Relaxed surfaces of Ge3TeSe2 (P3m1)

Miller indices refer to the conventional cell with roughly a = 4.1 Å, c = 10.5 Å. A slab's termination, or an adsorbate's site, needn't be the most stable one. Unless it was free, the lattice is the bulk crystal's, which may come from another functional.

A (11-20) slab (18 Ge, 12 Se and 6 Te atoms), relaxed in r2SCAN+rVV10:
36
Lattice="7.0147 0 0 0 10.3492 0 0 0 24.3848" pbc="T T F"
Te 0.071 4.893 6.938
Ge 2.219 3.24 7.231
Se 2.47 8.424 7.231
Se 4.798 1.355 7.252
Ge 4.509 6.999 7.28
Ge 6.844 10.29 7.303
Ge 5.83 3.275 8.82
Ge 1.067 6.851 8.752
Se 1.283 1.449 8.914
Se 5.936 8.396 8.933
Ge 3.43 10.257 8.9
Te 3.57 4.919 9.015
Te 0.084 4.931 11.171
Se 4.8 1.4 11.33
Se 2.459 8.413 11.31
Ge 2.285 3.288 11.363
Ge 4.572 6.96 11.421
Ge 6.909 10.288 11.4
Ge 5.792 3.288 13.021
Ge 1.064 6.96 12.963
Ge 3.402 10.288 12.985
Se 1.293 1.4 13.055
Se 5.967 8.413 13.075
Te 3.591 4.931 13.214
Te 0.063 4.919 15.37
Se 4.79 1.449 15.471
Se 2.429 8.396 15.452
Ge 6.937 10.257 15.485
Ge 2.323 3.275 15.565
Ge 4.574 6.851 15.633
Se 1.291 1.355 17.133
Ge 1.002 6.999 17.105
Ge 3.337 10.29 17.081
Ge 5.726 3.24 17.154
Se 5.977 8.424 17.154
Te 3.578 4.893 17.446

A (10-10) slab (30 Ge, 20 Se and 10 Te atoms), relaxed in r2SCAN+rVV10 with the first 32 atoms held:
60
Lattice="8.0999 0 0 0 10.3492 0 0 0 31.7967" pbc="T T F"
Te 0 4.88 11.806
Te 4.05 4.88 11.806
Ge 0 10.329 11.806
Ge 4.05 10.329 11.806
Ge 2.025 3.298 12.976
Ge 6.075 3.298 12.976
Se 2.025 8.356 12.976
Se 6.075 8.356 12.976
Se 0 1.325 14.145
Se 4.05 1.325 14.145
Ge 0 7.021 14.145
Ge 4.05 7.021 14.145
Te 2.025 4.88 15.314
Te 6.075 4.88 15.314
Ge 2.025 10.329 15.314
Ge 6.075 10.329 15.314
Ge 0 3.298 16.483
Ge 4.05 3.298 16.483
Se 0 8.356 16.483
Se 4.05 8.356 16.483
Se 2.025 1.325 17.652
Se 6.075 1.325 17.652
Ge 2.025 7.021 17.652
Ge 6.075 7.021 17.652
Te 0 4.88 18.821
Te 4.05 4.88 18.821
Ge 0 10.329 18.821
Ge 4.05 10.329 18.821
Ge 2.025 3.298 19.99
Ge 6.075 3.298 19.99
Se 2.025 8.356 19.99
Se 6.075 8.356 19.99
Se 0.006 1.311 7.39
Ge 4.059 6.746 7.626
Te 1.997 4.969 8.141
Te 6.101 4.952 8.126
Ge 1.686 10.275 8.509
Ge 6.417 10.273 8.505
Ge 4.048 3.549 9.297
Ge 0 3.398 9.432
Se 0 8.438 9.453
Se 4.054 8.189 9.657
Se 1.984 1.315 10.68
Se 6.115 1.31 10.672
Ge 2.009 6.952 10.692
Ge 6.095 6.962 10.695
Se 4.087 1.322 21.139
Se 8.059 1.321 21.138
Ge 0.046 6.91 21.184
Ge 3.978 6.89 21.206
Ge 2.02 9.803 22.235
Ge 6.071 10.28 22.187
Te 2.027 4.901 22.343
Te 6.077 4.637 22.462
Se 0.118 8.296 23.339
Se 3.921 8.294 23.344
Ge 7.887 2.742 23.356
Ge 4.258 2.75 23.35
Ge 2.016 6.953 24.278
Se 6.075 1.287 24.393

A (10-10) slab (42 Ge, 28 Se and 14 Te atoms), relaxed in r2SCAN+rVV10 with the first 24 atoms held:
84
Lattice="8.0999 0 0 0 10.3492 0 0 0 38.8114" pbc="T T F"
Ge 0 3.298 16.483
Ge 4.05 3.298 16.483
Se 0 8.356 16.483
Se 4.05 8.356 16.483
Se 2.025 1.325 17.652
Se 6.075 1.325 17.652
Ge 2.025 7.021 17.652
Ge 6.075 7.021 17.652
Te 0 4.88 18.821
Te 4.05 4.88 18.821
Ge 0 10.329 18.821
Ge 4.05 10.329 18.821
Ge 2.025 3.298 19.99
Ge 6.075 3.298 19.99
Se 2.025 8.356 19.99
Se 6.075 8.356 19.99
Se 0 1.325 21.159
Se 4.05 1.325 21.159
Ge 0 7.021 21.159
Ge 4.05 7.021 21.159
Te 2.025 4.88 22.329
Te 6.075 4.88 22.329
Ge 2.025 10.329 22.329
Ge 6.075 10.329 22.329
Se 0.004 1.278 7.484
Ge 4.053 6.678 7.677
Te 1.996 4.894 8.169
Te 6.105 4.889 8.173
Ge 1.69 10.237 8.607
Ge 6.415 10.242 8.607
Ge 4.048 3.457 9.306
Ge 0.003 3.336 9.494
Se 0.001 8.393 9.523
Se 4.052 8.137 9.7
Ge 2.015 6.908 10.732
Ge 6.087 6.908 10.731
Se 1.963 1.261 10.78
Se 6.142 1.264 10.782
Te 4.05 4.805 11.79
Te 0.002 4.843 11.884
Ge 0.001 10.262 11.94
Ge 4.052 10.329 11.923
Ge 2.008 3.314 13.029
Ge 6.094 3.312 13.03
Se 2.041 8.281 13.032
Se 6.063 8.282 13.033
Se 4.053 1.303 14.175
Se 8.099 1.315 14.233
Ge 0.001 7.01 14.173
Ge 4.049 7.019 14.189
Te 2.031 4.855 15.351
Te 6.071 4.853 15.354
Ge 2.008 10.345 15.37
Ge 6.09 10.347 15.356
Ge 8.053 3.29 23.537
Ge 4.02 3.354 23.492
Se 4.085 8.303 23.465
Se 8.074 8.31 23.504
Ge 6.071 6.936 24.5
Se 1.977 1.264 24.63
Se 6.123 1.309 24.579
Ge 2.057 6.985 24.695
Ge 8.03 10.322 25.63
Te 4.007 4.845 25.84
Te 0.008 4.858 25.844
Ge 3.792 10.132 25.845
Se 2.119 8.335 26.874
Ge 1.988 3.2 27.017
Ge 6.06 3.386 26.989
Se 6.037 8.354 27.136
Se 3.945 1.204 28.108
Se 8.086 1.269 28.109
Ge 4.057 6.959 28.163
Ge 7.832 6.794 28.381
Ge 1.907 10.198 29.187
Ge 5.973 9.865 29.261
Te 6.052 4.854 29.395
Te 2.003 4.485 29.496
Ge 0.103 2.668 30.311
Ge 3.738 2.524 30.395
Se 4.082 8.28 30.355
Se 7.905 8.251 30.442
Ge 5.96 6.971 31.328
Se 1.938 1.133 31.399

A (01-13) slab (15 Ge, 10 Se and 5 Te atoms), relaxed in r2SCAN+rVV10 with the first 10 atoms held:
30
Lattice="4.0499 0 0 -2.025 14.7587 0 0 0 25.869" pbc="T T F"
Te 2.025 5.923 11.247
Ge 2.025 9.091 11.361
Se 2.025 11.694 12.049
Ge 2.025 14.744 12.282
Se 0 2.596 12.962
Ge 0 5.647 13.195
Te 0 8.423 13.707
Ge 0 11.592 13.82
Se 0 14.194 14.508
Ge 2.025 2.486 14.741
Se 2.022 6.569 7.231
Ge 2.023 9.015 7.58
Se 2.023 12.35 8.092
Ge 0.001 0.032 8.593
Te -0.002 3.409 8.556
Ge -0.003 6.134 8.831
Se -0.001 9.236 9.293
Ge 0.001 11.974 9.715
Se 2.027 0.092 10.302
Ge 2.024 3.215 10.45
Se 2.031 5.14 15.521
Ge 2.03 8.037 15.927
Te 2.029 10.935 16.169
Ge 2.036 13.973 16.566
Se 0.014 1.84 16.935
Ge 0.007 5.209 17.219
Se 0.007 7.672 17.645
Ge 0.005 10.836 18.006
Ge 2.038 1.607 18.541
Te 0.009 13.619 18.649

A (01-12) slab (30 Ge, 20 Se and 10 Te atoms), relaxed in r2SCAN+rVV10 with the first 24 atoms held:
60
Lattice="8.0999 0 0 0 12.5025 0 0 0 28.7764" pbc="T T F"
Ge 2.025 1.951 12.049
Ge 6.075 1.951 12.049
Te 0 7.975 12.202
Te 4.05 7.975 12.202
Ge 0 11.06 12.937
Ge 4.05 11.06 12.937
Se 2.025 4.377 13.229
Se 6.075 4.377 13.229
Se 0 0.974 14.123
Se 4.05 0.974 14.123
Ge 2.025 7.321 14.058
Ge 6.075 7.321 14.058
Ge 0 3.919 14.952
Ge 4.05 3.919 14.952
Te 2.025 9.943 15.106
Te 6.075 9.943 15.106
Ge 2.025 0.525 15.84
Ge 6.075 0.525 15.84
Se 0 6.344 16.133
Se 4.05 6.344 16.133
Se 2.025 2.942 17.027
Se 6.075 2.942 17.027
Ge 0 9.289 16.961
Ge 4.05 9.289 16.961
Se 2.029 0.2 7.637
Se 6.074 0.203 7.636
Ge 8.096 7.081 7.66
Ge 2.088 2.505 8.429
Ge 6.013 2.504 8.43
Se 0 9.408 8.399
Se 4.051 9.496 8.365
Te 2.09 6.039 9.197
Te 6.008 6.042 9.204
Ge 4.05 11.932 9.174
Ge 0.003 12.243 9.236
Ge 5.976 8.849 9.949
Ge 2.123 8.853 9.947
Se 0.002 2.355 10.148
Se 4.049 2.431 10.231
Ge 0.003 5.47 10.988
Ge 4.041 5.407 11.274
Se 2.023 11.573 11.363
Se 6.075 11.581 11.37
Ge 2.029 5.74 17.666
Ge 6.07 5.639 17.842
Te 8.092 11.986 18.039
Te 4.058 11.989 18.051
Ge 0.073 2.367 18.89
Ge 3.99 2.343 18.973
Se 2.034 8.068 19.029
Se 6.082 8.146 19.027
Se 8.04 4.952 19.832
Se 4.135 4.958 19.85
Ge 6.083 11.675 19.878
Ge 2.02 11.676 19.989
Ge 4.072 7.423 20.522
Ge 8.097 7.416 20.513
Te 2.011 1.664 20.866
Te 6.065 1.673 21.009
Ge 6.098 4.428 21.352

A (01-12) slab (42 Ge, 28 Se and 14 Te atoms), relaxed in r2SCAN+rVV10 with the first 24 atoms held:
84
Lattice="8.0999 0 0 0 12.5025 0 0 0 34.583" pbc="T T F"
Ge 0 3.919 14.952
Ge 4.05 3.919 14.952
Te 2.025 9.943 15.106
Te 6.075 9.943 15.106
Ge 2.025 0.525 15.84
Ge 6.075 0.525 15.84
Se 0 6.344 16.133
Se 4.05 6.344 16.133
Se 2.025 2.942 17.027
Se 6.075 2.942 17.027
Ge 0 9.289 16.961
Ge 4.05 9.289 16.961
Ge 2.025 5.887 17.855
Ge 6.075 5.887 17.855
Te 0 11.911 18.009
Te 4.05 11.911 18.009
Ge 0 2.493 18.743
Ge 4.05 2.493 18.743
Se 2.025 8.312 19.036
Se 6.075 8.312 19.036
Se 0 4.909 19.93
Se 4.05 4.909 19.93
Ge 2.025 11.257 19.864
Ge 6.075 11.257 19.864
Ge 0.001 7.118 7.65
Se 2.025 0.251 7.659
Se 6.076 0.251 7.656
Se 0 9.403 8.426
Se 4.053 9.505 8.369
Ge 2.082 2.526 8.575
Ge 6.021 2.531 8.572
Te 2.082 6.016 9.195
Te 6.02 6.017 9.196
Ge 4.054 11.966 9.169
Ge 8.099 12.285 9.243
Ge 2.143 8.892 9.971
Ge 5.959 8.89 9.971
Se 0.002 2.314 10.252
Se 4.058 2.378 10.362
Ge 0.002 5.434 10.944
Ge 4.05 5.44 11.188
Se 2.024 11.461 11.324
Se 6.076 11.465 11.33
Te 0.002 7.973 12.225
Te 4.05 7.979 12.228
Ge 2.065 1.845 12.276
Ge 6.015 1.841 12.266
Ge 0.002 10.91 12.872
Ge 4.046 10.999 12.898
Se 2.035 4.296 13.254
Se 6.061 4.294 13.256
Se 0.007 0.979 14.14
Se 4.05 0.992 14.07
Ge 1.992 7.363 14.059
Ge 6.108 7.364 14.056
Ge 0.006 7.82 20.758
Ge 3.985 7.809 20.787
Te 2.024 1.328 20.947
Te 6.073 1.339 20.937
Ge 6.074 4.552 21.608
Ge 2.027 4.584 21.664
Se 4.068 10.316 21.89
Se 8.07 10.317 21.888
Ge 4.048 0.591 22.691
Ge 8.099 0.591 22.691
Se 2.038 6.844 22.679
Se 6.076 6.794 22.771
Ge 6.065 9.671 23.442
Ge 2.012 9.61 23.627
Te 0.004 3.354 23.839
Te 4.044 3.354 23.843
Ge 4.115 6.183 24.735
Ge 8.003 6.186 24.721
Se 2.015 12.04 24.802
Se 6.068 11.955 24.807
Se 0.081 8.855 25.567
Se 3.963 8.858 25.577
Ge 2.019 3.052 25.658
Ge 6.076 3.042 25.76
Ge 4.033 11.291 26.299
Ge 8.097 11.29 26.298
Te 6.077 5.575 26.644
Te 2.032 5.59 26.783
Ge 2.018 8.338 27.105
